Relaxed crystal structures

SrPt2Zn4 (P42/mnm), relaxed in r2SCAN:
{"group": "P4_2/mnm", "cell": {"a": 7.752, "c": 4.122}, "sites": [["Sr", "2a", 0, 0, 0], ["Pt", "4f", 0.2774, 0.2774, 0], ["Zn", "8i", 0.1491, 0.5896, 0]]}

AcIr2Zn4 (P42/mnm), relaxed in r2SCAN:
{"group": "P4_2/mnm", "cell": {"a": 7.826, "c": 4.053}, "sites": [["Ac", "2a", 0, 0, 0], ["Ir", "4f", 0.284, 0.284, 0], ["Zn", "8i", 0.1499, 0.588, 0]]}

NaPt2Zn4 (P42/mnm), relaxed in r2SCAN:
{"group": "P4_2/mnm", "cell": {"a": 7.519, "c": 4.131}, "sites": [["Na", "2a", 0, 0, 0], ["Pt", "4f", 0.2753, 0.2753, 0], ["Zn", "8i", 0.1506, 0.5935, 0]]}
